Relaxed structures: amorphous La61Hf34Ta5 oxide

A learned potential made each cell by melting and quenching, and DFT then relaxed it at 0 K.

A cell of the glass, with its volume free (Hf12La22O62Ta2), relaxed in r2SCAN+rVV10:
98
Lattice="11.3526 0 0 0 11.3526 0 0 0 11.3526" pbc="T T T"
O 5.167 7.091 0.167
La 5.06 0.91 0.444
O 3.15 2.582 0.368
O 9.872 6.054 0.433
La 11.078 0.781 0.468
O 2.337 6.225 0.508
Hf 10.39 8.1 0.58
O 9.859 10.08 0.592
O 7.142 8.794 0.832
O 4.054 9.679 0.924
O 10.803 3.241 1.021
O 7.266 0.344 1.072
O 1.633 10.751 1.342
La 8.09 2.541 1.587
Ta 5.49 8.442 1.589
O 0.543 7.31 2.178
O 3.865 5.051 2.293
La 10.635 5.071 2.347
O 9.802 0.846 2.449
O 5.931 2.555 2.401
O 9.359 8.078 2.43
O 3.885 0.657 2.519
O 8.076 5.011 2.572
Hf 2.378 6.472 2.563
La 8.328 10.29 2.618
La 2.742 2.784 2.769
Hf 2.989 10.246 2.828
O 6.153 7.132 2.886
O 5.827 9.875 2.944
O 3.564 8.149 2.973
O 1.43 4.788 3.303
La 5.683 4.694 3.576
Hf 8.225 6.786 3.65
O 1.371 10.14 4.052
La 5.576 1.008 4.2
La 11.223 8.415 4.3
O 1.732 1.425 4.384
O 10.028 6.229 4.384
La 10.745 1.164 4.55
O 10.713 3.507 4.519
O 4.379 2.943 4.564
O 7.779 8.519 4.593
O 7.953 1.844 4.75
O 3.926 10.555 4.777
O 1.494 6.844 4.852
La 5.36 8.633 4.925
O 7.285 5.832 5.182
O 9.112 10.772 5.161
Hf 0.596 4.963 5.328
La 8.731 3.96 5.838
O 4.676 5.91 5.781
Hf 2.21 11.3 5.791
O 6.587 10.243 6.257
Hf 8.431 9.165 6.436
O 0.355 0.203 6.526
Hf 7.924 0.728 6.49
O 2.098 4.583 6.505
O 10.33 8.472 6.546
O 6.035 1.405 6.783
La 4.186 3.425 6.817
O 10.585 5.053 6.784
La 2.693 7.118 6.889
O 2.189 9.535 6.863
Hf 6.279 6.177 7.048
O 3.173 1.089 7.191
O 6.553 4.215 7.164
O 7.871 7.426 7.316
O 8.772 2.225 7.407
O 4.931 7.912 7.432
O 8.759 10.572 7.913
La 0.145 9.922 8.061
La 5.027 11.004 8.088
La 10 6.613 8.334
O 0.88 7.47 8.422
O 6.115 6.106 9.149
La 7.109 2.943 9.157
O 4.415 3.121 9.182
O 3.251 6.037 9.214
La 2.345 1.855 9.405
O 8.868 4.798 9.465
Hf 4.912 7.709 9.5
O 6.407 0.706 9.647
O 6.002 9.308 9.611
O 0.211 2.394 9.839
O 3.044 8.464 9.769
O 0.413 5.36 9.951
O 0.972 11.067 9.981
Ta 1.687 6.757 10.101
O 3.605 11.343 10.11
O 9.261 8.076 10.21
La 7.959 10.334 10.304
Hf 10.387 3.789 10.462
O 8.952 2.289 10.76
O 0.829 8.37 10.986
Hf 2.358 9.972 10.952
La 4.262 4.595 11.082
La 7.62 6.137 11.117
O 6.557 4.029 11.318

A cell of the glass, with its volume free (Hf12La22O62Ta2), relaxed in r2SCAN+rVV10:
98
Lattice="11.28 0 0 0 11.28 0 0 0 11.28" pbc="T T T"
O 3.545 11.184 0.046
La 6.655 3.757 0.293
O 7.207 8.437 0.367
O 9.262 4.019 0.529
La 4.631 6.841 0.724
O 2.771 8.258 0.682
O 0.211 5.574 1.063
O 10.544 8.357 1.117
O 0.003 11.249 1.069
La 8.937 6.415 1.215
La 9.413 1.573 1.589
O 8.774 10.319 1.71
O 0.419 2.852 1.85
La 3.113 3.356 1.788
O 6.654 5.674 1.867
Ta 7.07 9.432 1.943
La 3.365 10.113 2.075
O 6.1 11.121 2.059
O 5.215 8.659 2.224
O 5.286 3.27 2.343
O 3.041 5.665 2.335
Hf 10.703 9.847 2.443
O 3.247 1.206 2.867
O 7.687 3.066 3.289
O 7.629 8.365 3.332
O 1.322 10.071 3.315
La 0.187 4.789 3.412
O 9.618 5.917 3.371
O 10.143 0.361 3.485
Hf 6.32 4.673 3.54
La 1.104 1.261 3.854
La 5.681 1.411 3.939
O 3.092 8.239 4.235
O 10.502 8.916 4.247
Hf 3.034 6.164 4.276
O 5.075 6.263 4.304
O 2.418 4.013 4.384
La 5.468 8.546 4.623
O 1.08 6.735 4.842
O 7.492 5.4 5.027
Hf 1.218 8.861 5.018
O 10.955 2.773 5.063
O 5.187 3.61 5.104
O 4.693 10.796 5.331
La 9.187 7.157 5.381
O 7.539 0.944 5.472
La 8.658 3.289 5.502
La 9.469 10.814 5.544
O 2.417 1.696 5.832
O 7.858 9.139 5.848
O 0.535 10.913 5.925
Hf 3.437 3.476 6.148
O 3.244 5.574 6.288
O 10.203 5.397 6.686
La 5.803 5.739 6.701
O 2.497 9.49 6.666
Hf 3.351 0.152 6.782
O 11.208 8.363 6.752
O 5.04 8.073 6.905
O 4.653 1.73 7.09
La 6.566 10.473 7.106
La 0.413 2.075 7.279
O 7.168 3.928 7.252
La 1.023 6.048 7.422
O 9.567 2.672 7.69
O 7.589 6.804 7.784
O 2.129 3.621 7.879
Hf 0.672 9.835 7.924
O 4.624 4.19 8.182
O 10.058 11.181 8.229
O 1.817 0.312 8.28
Hf 6.066 2.652 8.31
Hf 3.808 8.56 8.343
O 4.412 10.471 8.393
O 7.085 0.913 8.47
La 8.942 5.013 8.739
O 1.855 8.12 8.652
Hf 8.961 1.483 9.221
O 7.29 9.618 9.242
O 7.737 3.104 9.613
Ta 3.262 4.154 9.608
O 11.197 5.074 9.566
O 2.618 5.842 9.584
Hf 7.146 7.605 9.55
O 5.025 7.825 9.749
O 0.366 9.747 9.934
O 5.142 2.253 10.094
O 9.167 7.444 10.054
O 10.646 2.051 10.315
La 5.702 0.024 10.506
O 7.016 5.777 10.46
La 9.409 9.737 10.58
La 1.448 0.589 10.672
O 1.994 3.143 10.719
La 0.975 7.429 10.933
O 8.201 0.707 10.992
Hf 11.221 3.918 11.227
O 4.318 4.544 11.178

A cell of the glass, with its volume free (Hf13La22O64Ta2), relaxed in r2SCAN+rVV10:
101
Lattice="11.3997 0 0 0 11.3997 0 0 0 11.3997" pbc="T T T"
O 8.906 9.366 0.275
O 6.243 10.488 0.334
O 1.013 6.449 0.381
La 1.556 1.245 0.557
O 3.813 6.55 0.61
La 4.617 8.83 0.577
La 11.123 4.52 0.805
La 11.254 8.681 0.765
La 4.284 4.064 0.886
La 7.627 2.739 0.993
O 3.739 11.139 0.97
O 8.752 0.442 1.092
O 1.993 3.694 1.114
O 5.407 1.885 1.262
O 6.447 4.919 1.647
Hf 7.677 10.118 1.799
O 9.041 4.48 2.001
Hf 7.904 6.316 2.001
O 9.823 7.147 1.98
O 0.712 10.736 1.969
O 6.772 8.208 2.104
O 11.387 2.352 2.167
O 3.572 8.743 2.647
Hf 4.451 0.698 2.689
O 2.655 1.564 2.687
O 0.912 8.216 2.859
La 10.214 0.511 3.034
O 0.558 5.047 3.037
La 2.682 6.542 2.978
O 8.065 2.083 3.16
Hf 1.612 3.253 3.205
O 3.484 4.328 3.19
O 6.314 11.123 3.234
Hf 1.904 9.913 3.384
O 8.865 10.025 3.437
O 8.278 6.1 4.126
La 10.75 6.95 4.055
O 3.634 10.836 4.109
La 9.108 3.814 4.195
O 4.999 1.811 4.384
La 5.334 8.828 4.39
Hf 6.971 1.335 4.686
O 0.449 10.945 4.717
O 4.406 6.755 4.772
O 11.206 3.224 4.928
O 1.564 6.232 5.137
O 2.282 3.019 5.194
O 1.96 8.894 5.211
O 9.048 0.963 5.296
La 4.48 4.067 5.335
O 7.038 3.213 5.549
O 10.439 8.547 5.773
Hf 1.021 4.538 6.047
La 8.63 10.107 6.067
La 3.87 0.44 6.213
O 7.036 8.396 6.213
Ta 0.53 9.637 6.276
O 6.506 0.252 6.407
La 11.17 1.336 6.431
La 7.703 6.201 6.463
O 4.352 9.429 6.538
O 10.751 5.751 6.652
La 3.071 7.23 6.729
O 2.827 4.838 7.003
O 1.728 11.202 7.143
O 10.557 10.643 7.274
O 4.534 2.443 7.416
O 5.554 5.889 7.429
O 0.564 3.262 7.65
O 1.02 8.445 7.744
La 6.925 2.418 7.997
O 8.49 4.186 8.006
La 5.814 9.475 8.242
O 9.573 1.646 8.368
Hf 10.977 6.831 8.409
O 8.725 6.827 8.526
La 2.739 3.272 8.796
O 8.101 9.833 8.871
Hf 10.49 3.285 9.047
O 1.404 6.202 9.006
O 3.796 7.613 9.18
Hf 5.245 6.11 9.328
La 1.927 10.133 9.286
O 4.282 10.781 9.487
O 10.494 5.271 9.653
Hf 8.347 5.126 9.823
O 10.493 8.211 9.828
O 6.408 4.555 9.945
O 6.377 7.724 9.855
O 3.602 5.065 10.016
O 6.767 1.357 10.068
Hf 8.439 8.228 10.088
La 9.353 0.052 10.151
O 0.438 2.711 10.336
O 0.254 11.012 10.534
O 3.575 2.018 10.593
Ta 2.42 6.715 10.572
O 9.089 3.417 10.66
Hf 5.069 0.648 10.907
O 2.215 8.597 11.019
O 8.29 6.503 11.303

A cell of the glass, with its volume free (Hf13La23O63Ta), relaxed in r2SCAN+rVV10:
100
Lattice="11.3818 0 0 0 11.3818 0 0 0 11.3818" pbc="T T T"
La 10.165 6.425 0.256
O 8.61 8.092 0.352
O 0.352 8.302 0.529
La 10.756 2.417 0.586
La 4.739 6.668 0.568
La 10.004 10.096 0.741
O 1.747 2.752 0.909
O 4.51 0.328 1.014
O 3.723 4.613 1.243
O 1.073 5.557 1.328
O 3.003 8.998 1.267
O 9.645 4.468 1.461
O 6.712 5.475 1.545
Hf 7.76 3.677 1.604
O 5.909 9.497 1.569
La 2.241 0.633 1.81
O 8.723 1.801 1.792
O 11.364 0.558 1.929
O 6.02 2.664 1.995
La 6.846 0.383 2.177
La 7.422 7.857 2.404
Hf 1.954 4.108 2.506
O 8.602 10.229 2.574
O 9.61 6.88 2.672
La 1.15 7.601 2.708
O 4.866 7.216 2.966
La 4.251 9.637 3.219
O 3.28 2.581 3.321
La 5.153 4.391 3.345
O 0.129 3.689 3.359
O 8.133 3.952 3.631
Hf 9.927 5.051 3.554
La 10.009 0.571 3.754
O 0.088 9.539 3.889
O 2.845 5.39 4.007
O 2.803 11.355 4.124
O 5.604 0.119 4.179
O 0.007 6.279 4.338
O 2.533 8.252 4.381
O 7.432 8.241 4.814
Hf 4.07 1.455 4.936
Hf 4.112 7.03 4.91
La 9.888 8.223 4.967
O 5.826 5.879 5.17
O 5.452 2.947 5.288
O 8.974 10.353 5.339
O 8.803 5.788 5.37
O 4.715 8.807 5.585
O 0.015 0.696 5.672
O 8.727 1.599 5.687
La 1.47 10.148 5.712
La 7.689 3.513 6.03
La 6.571 10.244 6.044
La 1.32 5.651 6.096
O 2.918 2.462 6.243
Hf 7.264 6.808 6.254
O 0.548 7.828 6.558
Hf 9.616 0.167 6.805
O 4.468 0.269 6.831
O 3.563 6.401 6.784
O 10.882 4.338 6.91
La 0.904 2.377 7.304
O 10.929 10.049 7.378
La 4.341 3.975 7.461
O 9.272 7.663 7.499
O 6.696 5.38 7.59
O 6.468 8.238 7.579
O 7.992 10.935 7.933
O 2.066 4.486 8.123
O 1.756 0.266 8.204
Ta 11.038 8.155 8.22
O 10.518 1.183 8.325
O 6.147 2.882 8.447
La 4.241 7.978 8.411
O 8.628 3.473 8.466
Hf 3.74 0.529 8.664
Hf 10.09 4.805 8.664
O 1.309 8.991 8.949
O 11.304 6.507 9.199
Hf 0.105 11.006 9.292
O 3.322 2.376 9.363
Hf 6.994 4.516 9.398
La 7.886 8.611 9.489
La 7.848 1.215 9.558
O 10.214 9.301 9.679
O 3.701 10.057 9.727
O 8.591 5.821 9.777
O 5.41 0.636 9.889
O 5.074 4.981 10.024
O 11.149 3.925 10.064
La 1.998 4.835 10.346
O 2.932 7.133 10.361
O 5.651 8.331 10.356
O 10.104 0.539 10.673
Hf 1.988 8.944 10.911
O 7.269 3.188 11.005
O 7.351 10.675 10.964
O 1.238 10.856 11.003
Hf 5.343 10.299 11.093
La 4.762 2.705 11.262

A cell of the glass, with its volume free (Hf12La22O62Ta2), relaxed in r2SCAN+rVV10:
98
Lattice="11.3955 0 0 0 11.3955 0 0 0 11.3955" pbc="T T T"
O 10.112 3.078 0.059
Hf 4.752 6.346 0.061
O 2.67 2.429 0.233
O 5.406 2.31 0.607
Hf 7.691 7.492 0.605
O 0.154 0.51 0.755
O 7.681 9.501 0.812
O 6.756 5.687 0.95
O 0.791 6.628 1.138
La 0.219 4.36 1.221
O 10.659 9.132 1.199
O 2.432 10.506 1.163
O 3.854 7.898 1.293
Hf 9.615 1.622 1.449
O 3.949 5.123 1.383
O 7.994 2.828 1.651
O 9.757 5.615 1.69
Hf 3.97 3.137 1.797
Hf 0.61 10.347 2.067
O 5.677 10.865 2.222
Hf 10.597 7.377 2.434
O 8.416 7.528 2.545
Hf 4.2 9.591 2.467
O 2.14 3.965 2.728
O 10.846 2.57 2.753
O 8.735 0.432 2.906
O 1.213 8.54 2.852
La 7.885 4.886 3.021
La 2.578 6.346 2.969
O 5.594 3.695 3.086
La 6.535 1.6 3.214
O 3.743 1.707 3.227
La 7.775 9.612 3.287
O 5.546 8.424 3.506
O 0.07 5.984 3.734
O 0.454 11.258 3.791
La 1.456 2.161 3.922
O 3.317 10.022 4.156
O 10.133 8.576 4.276
O 8.252 3.083 4.581
O 4.129 6.066 4.619
La 9.815 1.328 5.062
O 6.807 5.619 5.065
La 1.217 9.226 5.093
La 4.775 3.905 5.24
Hf 5.713 7.23 5.175
O 5.874 1.3 5.47
O 0.117 3.771 5.495
La 3.84 0.407 5.682
O 2.899 2.667 5.688
Ta 0.102 5.662 5.66
O 1.57 6.931 5.673
O 8.594 10.781 5.742
O 7.275 8.417 5.787
O 9.846 6.374 6.225
Hf 9.27 8.929 6.156
O 0.564 1.094 6.515
La 8.292 4.293 6.71
O 11.112 9.657 6.761
O 4.937 7.034 7.111
O 2.393 10.159 7.14
O 8.951 2.05 7.155
O 6.08 3.722 7.282
La 7.108 0.665 7.492
La 1.624 3.081 7.501
O 5.134 10.534 7.508
O 0.627 5.339 7.571
O 3.517 4.592 7.916
Hf 0.586 11.076 7.91
O 3.395 1.174 8.005
La 2.481 6.872 8
O 8.965 8.52 8.11
Hf 5.474 5.33 8.215
O 7.3 6.093 8.244
La 6.552 8.464 8.432
Ta 3.612 10.56 8.694
La 10.048 6.493 8.817
O 10.237 11.211 8.791
O 9.205 4.26 9.048
O 3.853 8.809 9.236
O 0.66 7.676 9.291
O 0.947 1.626 9.419
La 9.946 2.032 9.397
O 7.275 10.46 9.377
O 6.664 1.948 9.552
La 4.412 2.551 9.726
O 1.685 10.518 9.66
O 5.423 4.765 10.137
O 3.189 6.452 10.253
O 4.002 0.161 10.366
La 9.46 9.833 10.414
O 9.122 7.415 10.736
O 6.113 7.684 10.695
La 7.562 3.853 10.95
Hf 1.869 0.681 11.046
La 1.851 8.217 11.129
O 8.823 0.662 11.206
La 6.461 0.09 11.283

A cell of the glass, with its volume free (Hf12La22O62Ta2), relaxed in r2SCAN+rVV10:
98
Lattice="11.2628 0 0 0 11.2628 0 0 0 11.2628" pbc="T T T"
O 6.435 5.973 0.109
O 4.324 1.29 0.306
La 2.186 7.481 0.628
O 1.439 5.214 0.972
O 4.229 4.108 1.14
La 7.795 10.693 1.105
O 6.883 8.553 1.217
O 1.7 0.362 1.358
Hf 5.544 2.48 1.426
O 11.029 7.88 1.366
Hf 3.69 10.996 1.403
O 7.436 1.786 1.509
La 2.146 2.871 1.536
La 8.389 6.94 1.548
O 4.274 7.18 1.626
O 10.034 0.554 1.675
O 8.9 4.576 1.72
Hf 9.435 2.552 1.791
O 5.517 10.72 2.223
O 0.02 3.165 2.513
La 0.159 10.209 2.549
Hf 4.807 5.508 2.616
O 3.82 1.577 2.897
La 0.064 5.666 2.947
O 6.64 6.277 3.087
O 5.852 3.617 3.158
La 5.518 8.585 3.201
O 2.893 9.959 3.191
O 8.534 9.536 3.353
O 3.356 4.203 3.534
O 8.907 2.495 3.76
O 1.834 6.729 3.84
O 9.405 6.84 3.957
La 7.796 4.553 4.283
O 0.725 0.37 4.358
Hf 2.744 0.446 4.441
O 4.342 6.541 4.364
Hf 4.57 2.767 4.643
Ta 9.271 8.631 4.821
O 11.187 8.899 4.915
La 11.172 2.511 5
O 0.81 4.596 4.956
La 7.657 0.789 5.136
Hf 2.716 5.255 5.104
O 4.762 0.743 5.209
La 2.453 8.403 5.249
O 2.559 2.265 5.34
O 4.985 9.067 5.504
O 6.438 2.785 5.553
O 9.193 10.358 5.959
O 4.347 4.231 6.054
O 8.04 7.974 6.079
O 2.647 10.64 6.135
O 9.07 2.177 6.241
O 7.352 5.263 6.462
O 3.062 6.588 6.707
Hf 4.716 10.603 6.808
La 5.701 7.169 6.892
La 0.09 10.435 7.076
O 6.552 0.03 7.231
O 0.292 6.42 7.247
Hf 6.085 3.834 7.322
O 0.169 2.297 7.413
La 9.222 6.522 7.806
O 1.782 8.668 7.87
La 2.369 2.205 8.119
Hf 9.494 2.398 8.105
O 4.544 9.058 8.209
Ta 1.811 6.654 8.271
La 8.151 9.921 8.449
O 3.889 0.234 8.503
O 7.426 2.779 8.476
O 4.6 2.964 8.483
O 10.19 8.685 8.48
O 5.791 5.397 8.586
O 9.744 0.499 8.717
O 9.667 4.371 8.664
O 2.126 4.764 8.724
O 7.215 7.802 8.662
O 1.398 0.016 8.821
Hf 2.782 9.807 9.252
La 5.805 1.187 9.528
O 3.347 7.091 9.787
O 0.741 6.799 9.931
La 4.245 4.757 10.121
La 0.188 4.497 10.309
O 6.75 10.453 10.271
O 1.525 2.565 10.475
La 7.879 4.474 10.47
O 9.356 6.613 10.518
La 5.687 8.078 10.49
Hf 10.608 8.277 10.492
O 1.129 9.369 10.63
La 11.24 0.553 10.668
O 6.079 3.141 10.899
O 9.808 2.674 10.952
O 9.534 9.876 10.964
O 3.72 9.679 11.145
